Relaxed structures from a DFT study of SiMe3(NEt2) adsorbed on bare Cu(111)

They can include metastable forms and reference structures, such as a clean host or a free molecule. Learned potentials proposed many of the starting structures, and made any amorphous part.

A slab (C7Cu64H19NSi), relaxed in r2SCAN+rVV10 with the first 32 atoms held:
92
Lattice="10.07 0 0 -5.035 8.7209 0 0 0 27" pbc="T T F"
Cu 0 1.454 5
Cu 2.518 1.454 5
Cu 5.035 1.454 5
Cu 7.553 1.454 5
Cu -1.259 3.634 5
Cu 1.259 3.634 5
Cu 3.776 3.634 5
Cu 6.294 3.634 5
Cu -2.518 5.814 5
Cu 0 5.814 5
Cu 2.518 5.814 5
Cu 5.035 5.814 5
Cu -3.776 7.994 5
Cu -1.259 7.994 5
Cu 1.259 7.994 5
Cu 3.776 7.994 5
Cu 1.259 0.727 7.056
Cu 3.776 0.727 7.056
Cu 6.294 0.727 7.056
Cu 8.811 0.727 7.056
Cu 0 2.907 7.056
Cu 2.518 2.907 7.056
Cu 5.035 2.907 7.056
Cu 7.553 2.907 7.056
Cu -1.259 5.087 7.056
Cu 1.259 5.087 7.056
Cu 3.776 5.087 7.056
Cu 6.294 5.087 7.056
Cu -2.518 7.267 7.056
Cu 0 7.267 7.056
Cu 2.518 7.267 7.056
Cu 5.035 7.267 7.056
Cu 2.479 0.022 9.092
Cu 4.998 0.024 9.095
Cu 7.516 0.021 9.094
Cu 10.034 0.022 9.088
Cu 1.221 2.202 9.093
Cu 3.738 2.202 9.096
Cu 6.256 2.201 9.096
Cu 8.776 2.203 9.095
Cu -0.038 4.388 9.11
Cu 2.483 4.38 9.089
Cu 4.998 4.383 9.095
Cu 7.514 4.382 9.099
Cu -1.29 6.56 9.115
Cu 1.214 6.559 9.113
Cu 3.74 6.563 9.09
Cu 6.258 6.563 9.094
Cu -0.044 1.477 11.122
Cu 2.469 1.483 11.129
Cu 4.985 1.49 11.128
Cu 7.506 1.484 11.122
Cu -1.31 3.656 11.124
Cu 1.22 3.658 11.116
Cu 3.732 3.661 11.13
Cu 6.241 3.66 11.128
Cu -2.574 5.84 11.123
Cu 2.484 5.834 11.107
Cu 4.986 5.842 11.126
Cu -3.826 8.026 11.123
Cu -1.314 8.035 11.117
Cu 1.214 8.035 11.115
Cu 3.739 8.023 11.116
Cu -0.052 5.833 11.194
H 1.052 7.913 13.22
H -0.643 3.25 13.374
H -2.494 5.742 13.481
H 2.097 6.55 13.607
H -1.133 7.892 13.562
H 2.295 4.124 13.723
C 1.28 7.16 14.004
N 0.092 6.32 14.158
C -0.819 3.443 14.442
C -2.409 6.377 14.373
H -3.245 7.079 14.359
C -1.102 7.142 14.374
H -1.885 3.627 14.574
C 2.064 4.239 14.789
H -0.568 2.518 14.972
Si 0.305 4.808 15.047
H 2.623 8.541 14.956
H 2.81 4.909 15.222
H -2.522 5.735 15.249
C 1.769 7.919 15.234
H 2.192 3.256 15.251
H -1.029 7.716 15.31
H 1 8.576 15.642
H 2.092 7.235 16.022
C -0.014 5.058 16.881
H -1.019 5.436 17.077
H 0.695 5.76 17.325
H 0.084 4.107 17.412

A slab (C7Cu64H19NSi), relaxed in r2SCAN+rVV10 with the first 32 atoms held:
92
Lattice="10.07 0 0 -5.035 8.7209 0 0 0 27" pbc="T T F"
Cu 0 1.454 5
Cu 2.518 1.454 5
Cu 5.035 1.454 5
Cu 7.553 1.454 5
Cu -1.259 3.634 5
Cu 1.259 3.634 5
Cu 3.776 3.634 5
Cu 6.294 3.634 5
Cu -2.518 5.814 5
Cu 0 5.814 5
Cu 2.518 5.814 5
Cu 5.035 5.814 5
Cu -3.776 7.994 5
Cu -1.259 7.994 5
Cu 1.259 7.994 5
Cu 3.776 7.994 5
Cu 1.259 0.727 7.056
Cu 3.776 0.727 7.056
Cu 6.294 0.727 7.056
Cu 8.811 0.727 7.056
Cu 0 2.907 7.056
Cu 2.518 2.907 7.056
Cu 5.035 2.907 7.056
Cu 7.553 2.907 7.056
Cu -1.259 5.087 7.056
Cu 1.259 5.087 7.056
Cu 3.776 5.087 7.056
Cu 6.294 5.087 7.056
Cu -2.518 7.267 7.056
Cu 0 7.267 7.056
Cu 2.518 7.267 7.056
Cu 5.035 7.267 7.056
Cu 2.483 0.019 9.103
Cu 4.993 0.019 9.101
Cu 7.517 0.023 9.095
Cu 10.032 0.023 9.094
Cu 1.219 2.202 9.093
Cu 3.737 2.203 9.094
Cu 6.259 2.203 9.095
Cu 8.774 2.202 9.099
Cu -0.037 4.381 9.095
Cu 2.479 4.381 9.097
Cu 4.997 4.382 9.098
Cu 7.516 4.381 9.096
Cu -1.298 6.565 9.104
Cu 1.221 6.56 9.095
Cu 3.74 6.562 9.096
Cu 6.257 6.562 9.097
Cu -0.047 1.481 11.131
Cu 2.464 1.487 11.118
Cu 4.988 1.486 11.11
Cu 7.507 1.481 11.131
Cu -1.306 3.661 11.131
Cu 1.21 3.659 11.13
Cu 3.728 3.663 11.13
Cu 6.247 3.664 11.127
Cu -2.569 5.836 11.127
Cu -0.045 5.832 11.121
Cu 2.475 5.839 11.125
Cu 4.986 5.841 11.132
Cu -3.833 8.021 11.121
Cu 1.219 8.021 11.113
Cu 3.731 8.02 11.128
Cu -1.306 8.02 11.153
H -1.193 7.935 13.182
H 6.87 1.185 13.512
H 4.036 2.485 13.596
H 0.181 6.095 13.715
H -3.401 7.11 13.898
H 1.587 7.153 13.865
H 2.915 0.43 14.055
C -1.586 8.211 14.212
C 0.912 6.498 14.425
C 6.953 1.361 14.594
H -2.121 6.134 14.611
C -2.574 7.128 14.615
H 7.41 2.346 14.728
C 4.159 2.597 14.681
H 4.612 3.58 14.847
H 1.492 5.654 14.805
H 7.646 0.615 14.992
H 3.163 2.607 15.13
N -0.512 8.435 15.141
Si 5.261 1.273 15.398
H -2.977 7.324 15.611
C 0.234 7.253 15.563
H -0.426 6.57 16.113
H 0.994 7.575 16.282
C 5.472 1.553 17.236
H 5.947 2.52 17.42
H 6.099 0.791 17.703
H 4.506 1.548 17.745

A slab (C7Cu64H19NSi), relaxed in r2SCAN+rVV10 with the first 32 atoms held:
92
Lattice="10.07 0 0 -5.035 8.7209 0 0 0 27" pbc="T T F"
Cu 0 1.454 5
Cu 2.518 1.454 5
Cu 5.035 1.454 5
Cu 7.553 1.454 5
Cu -1.259 3.634 5
Cu 1.259 3.634 5
Cu 3.776 3.634 5
Cu 6.294 3.634 5
Cu -2.518 5.814 5
Cu 0 5.814 5
Cu 2.518 5.814 5
Cu 5.035 5.814 5
Cu -3.776 7.994 5
Cu -1.259 7.994 5
Cu 1.259 7.994 5
Cu 3.776 7.994 5
Cu 1.259 0.727 7.056
Cu 3.776 0.727 7.056
Cu 6.294 0.727 7.056
Cu 8.811 0.727 7.056
Cu 0 2.907 7.056
Cu 2.518 2.907 7.056
Cu 5.035 2.907 7.056
Cu 7.553 2.907 7.056
Cu -1.259 5.087 7.056
Cu 1.259 5.087 7.056
Cu 3.776 5.087 7.056
Cu 6.294 5.087 7.056
Cu -2.518 7.267 7.056
Cu 0 7.267 7.056
Cu 2.518 7.267 7.056
Cu 5.035 7.267 7.056
Cu 2.477 0.021 9.104
Cu 4.997 0.022 9.098
Cu 7.516 0.024 9.093
Cu 10.033 0.022 9.101
Cu 1.219 2.203 9.097
Cu 3.74 2.203 9.096
Cu 6.258 2.202 9.095
Cu 8.772 2.202 9.095
Cu -0.038 4.38 9.095
Cu 2.479 4.383 9.1
Cu 4.997 4.381 9.098
Cu 7.515 4.378 9.092
Cu -1.295 6.565 9.097
Cu 1.222 6.563 9.096
Cu 3.737 6.564 9.098
Cu 6.254 6.567 9.101
Cu -0.053 1.49 11.125
Cu 2.469 1.496 11.118
Cu 4.991 1.488 11.124
Cu 7.505 1.482 11.132
Cu -1.306 3.661 11.131
Cu 1.209 3.665 11.136
Cu 3.725 3.663 11.133
Cu 6.247 3.659 11.127
Cu -2.565 5.831 11.107
Cu -0.042 5.836 11.121
Cu 2.468 5.843 11.134
Cu 4.979 5.84 11.12
Cu -3.833 8.024 11.144
Cu -1.302 8.026 11.127
Cu 1.218 8.023 11.124
Cu 3.721 8.023 11.129
H -3.844 7.954 13.165
H -1.433 8.264 13.193
H 5.942 4.713 13.511
H -0.657 6.794 13.778
H -1.065 4.447 13.99
H 2.302 1.273 14.08
C -1.243 7.659 14.111
H 0.557 1.297 14.287
C -3.655 8.034 14.281
H 5.571 0.075 14.546
C 1.474 0.795 14.609
C 5.825 4.799 14.6
N -2.519 7.222 14.631
H 5.516 7.61 14.737
H 4.881 5.316 14.786
H 5.728 3.783 14.996
C -1.234 4.614 15.059
C -0.385 8.496 15.055
H 4.127 0.673 15.385
Si -2.76 5.648 15.355
H -1.368 3.634 15.525
H -0.327 5.056 15.478
H 1.608 0.953 15.682
H -0.117 7.913 15.939
C -3.061 5.852 17.191
H 6.152 6.506 17.374
H 6.8 4.893 17.672
H -2.195 6.297 17.686

The free adsorbate (C7H19NSi), relaxed in r2SCAN+rVV10:
28
C7H19NSi
Si -1.202 0.339 0.326
C -1.478 0.484 2.172
H -0.743 1.135 2.651
H -1.416 -0.494 2.655
H -2.465 0.902 2.384
C -1.435 2.046 -0.418
H -0.697 2.754 -0.031
H -1.331 2.023 -1.505
H -2.424 2.45 -0.185
C -2.476 -0.822 -0.396
H -2.426 -0.874 -1.485
H -3.474 -0.465 -0.132
H -2.377 -1.836 -0.003
C 2.289 1.213 -0.643
C 1.525 0.501 0.469
N 0.382 -0.28 0.013
C 0.682 -1.332 -0.944
C 1.664 -2.373 -0.419
H 3.082 1.835 -0.223
H 2.757 0.503 -1.327
H 1.621 1.851 -1.225
H 2.219 -0.131 1.038
H 1.16 1.248 1.181
H -0.254 -1.831 -1.2
H 1.073 -0.919 -1.887
H 2.652 -1.946 -0.236
H 1.304 -2.804 0.517
H 1.787 -3.177 -1.147

A slab (C7Cu64H19NSi), relaxed in rev-vdW-DF2 with the first 32 atoms held:
92
Lattice="10.204 0 0 -5.102 8.8369 0 0 0 27.3591" pbc="T T F"
Cu 0 1.473 5.066
Cu 2.551 1.473 5.066
Cu 5.102 1.473 5.066
Cu 7.653 1.473 5.066
Cu -1.276 3.682 5.066
Cu 1.276 3.682 5.066
Cu 3.826 3.682 5.066
Cu 6.378 3.682 5.066
Cu -2.551 5.891 5.066
Cu 0 5.891 5.066
Cu 2.551 5.891 5.066
Cu 5.102 5.891 5.066
Cu -3.826 8.1 5.066
Cu -1.276 8.1 5.066
Cu 1.276 8.1 5.066
Cu 3.826 8.1 5.066
Cu 1.276 0.737 7.15
Cu 3.826 0.737 7.15
Cu 6.378 0.737 7.15
Cu 8.928 0.737 7.15
Cu 0 2.946 7.15
Cu 2.551 2.946 7.15
Cu 5.102 2.946 7.15
Cu 7.653 2.946 7.15
Cu -1.276 5.155 7.15
Cu 1.276 5.155 7.15
Cu 3.826 5.155 7.15
Cu 6.378 5.155 7.15
Cu -2.551 7.364 7.15
Cu 0 7.364 7.15
Cu 2.552 7.364 7.15
Cu 5.102 7.364 7.15
Cu 2.517 0.017 9.213
Cu 5.067 0.018 9.214
Cu 7.618 0.019 9.216
Cu 10.17 0.019 9.216
Cu 1.24 2.228 9.213
Cu 3.792 2.231 9.221
Cu 6.344 2.227 9.214
Cu 8.895 2.229 9.217
Cu -0.036 4.438 9.212
Cu 2.521 4.435 9.22
Cu 5.065 4.436 9.221
Cu 7.619 4.438 9.214
Cu -1.31 6.647 9.214
Cu 1.24 6.647 9.211
Cu 3.793 6.648 9.214
Cu 6.345 6.648 9.215
Cu -0.043 1.496 11.281
Cu 2.503 1.489 11.266
Cu 5.064 1.489 11.271
Cu 7.613 1.496 11.281
Cu -1.319 3.705 11.279
Cu 1.227 3.704 11.264
Cu 3.787 3.704 11.3
Cu 6.343 3.704 11.269
Cu -2.59 5.915 11.276
Cu -0.044 5.915 11.271
Cu 2.507 5.919 11.265
Cu 5.061 5.92 11.266
Cu -3.868 8.125 11.28
Cu -1.318 8.123 11.279
Cu 1.233 8.124 11.277
Cu 3.785 8.127 11.276
H 3.912 3.719 13.419
H 2.029 6.884 13.833
H 0.589 4.111 13.874
H 5.865 4.989 14.008
H 4.552 1.424 14.093
H 4.868 6.451 14.187
H 2.607 2.868 14.265
C 3.592 3.325 14.442
C 5.482 5.72 14.738
C 4.587 2.236 14.838
H 5.623 2.606 14.868
C 1.893 6.936 14.928
C 0.521 4.193 14.973
H 0.926 7.434 15.116
H -0.441 4.684 15.196
H 6.352 6.251 15.158
H 2.686 7.586 15.331
H 0.48 3.174 15.389
N 3.442 4.396 15.396
Si 1.918 5.215 15.694
H 4.334 1.818 15.824
C 4.675 5.045 15.85
H 5.315 4.315 16.377
H 4.4 5.799 16.605
C 1.683 5.396 17.552
H 0.738 5.919 17.768
H 1.648 4.412 18.042
H 2.492 5.977 18.02

A slab (C7Cu64H19NSi), relaxed in vdW-DF2 with the first 32 atoms held:
92
Lattice="10.6168 0 0 -5.3084 9.1944 0 0 0 28.4661" pbc="T T F"
Cu 0 1.533 5.271
Cu 2.655 1.533 5.271
Cu 5.308 1.533 5.271
Cu 7.963 1.533 5.271
Cu -1.327 3.831 5.271
Cu 1.327 3.831 5.271
Cu 3.981 3.831 5.271
Cu 6.636 3.831 5.271
Cu -2.655 6.13 5.271
Cu 0 6.13 5.271
Cu 2.655 6.13 5.271
Cu 5.308 6.13 5.271
Cu -3.981 8.428 5.271
Cu -1.327 8.428 5.271
Cu 1.327 8.428 5.271
Cu 3.981 8.428 5.271
Cu 1.327 0.766 7.439
Cu 3.981 0.766 7.439
Cu 6.636 0.766 7.439
Cu 9.289 0.766 7.439
Cu 0 3.065 7.439
Cu 2.655 3.065 7.439
Cu 5.308 3.065 7.439
Cu 7.963 3.065 7.439
Cu -1.327 5.363 7.439
Cu 1.327 5.363 7.439
Cu 3.981 5.363 7.439
Cu 6.636 5.363 7.439
Cu -2.655 7.662 7.439
Cu 0 7.662 7.439
Cu 2.655 7.662 7.439
Cu 5.308 7.662 7.439
Cu 2.63 0.01 9.586
Cu 5.283 0.011 9.586
Cu 7.939 0.014 9.589
Cu 10.593 0.013 9.589
Cu 1.302 2.31 9.585
Cu 3.958 2.311 9.589
Cu 6.613 2.31 9.587
Cu 9.266 2.312 9.59
Cu -0.026 4.611 9.585
Cu 2.633 4.608 9.589
Cu 5.284 4.609 9.59
Cu 7.94 4.611 9.587
Cu -1.352 6.909 9.587
Cu 1.302 6.909 9.585
Cu 3.958 6.911 9.585
Cu 6.613 6.91 9.588
Cu -0.026 1.545 11.748
Cu 2.624 1.538 11.73
Cu 5.288 1.538 11.736
Cu 7.939 1.545 11.75
Cu -1.353 3.844 11.746
Cu 1.297 3.844 11.729
Cu 3.961 3.84 11.747
Cu 6.618 3.842 11.735
Cu -2.677 6.143 11.745
Cu -0.027 6.143 11.738
Cu 2.629 6.144 11.73
Cu 5.285 6.147 11.731
Cu -4.006 8.441 11.748
Cu -1.352 8.44 11.747
Cu 1.302 8.441 11.742
Cu 3.958 8.444 11.742
H 4.088 3.658 14.177
H 2.319 6.959 14.475
H 0.678 4.281 14.595
H 6.092 4.804 14.756
H 4.467 1.31 14.882
H 2.671 2.956 14.936
H 5.23 6.342 14.892
C 3.679 3.311 15.152
C 5.764 5.574 15.459
C 4.529 2.113 15.623
C 2.191 7.053 15.559
H 5.584 2.373 15.736
C 0.625 4.394 15.682
H 1.272 7.623 15.735
H -0.293 4.949 15.902
H 6.661 6.027 15.892
H 3.027 7.65 15.937
H 0.523 3.397 16.12
N 3.584 4.417 16.115
Si 2.106 5.342 16.382
H 4.162 1.733 16.58
C 4.873 4.986 16.577
H 5.443 4.224 17.122
H 4.652 5.773 17.303
C 1.861 5.599 18.244
H 0.957 6.187 18.433
H 2.698 6.132 18.702
H 1.754 4.641 18.761
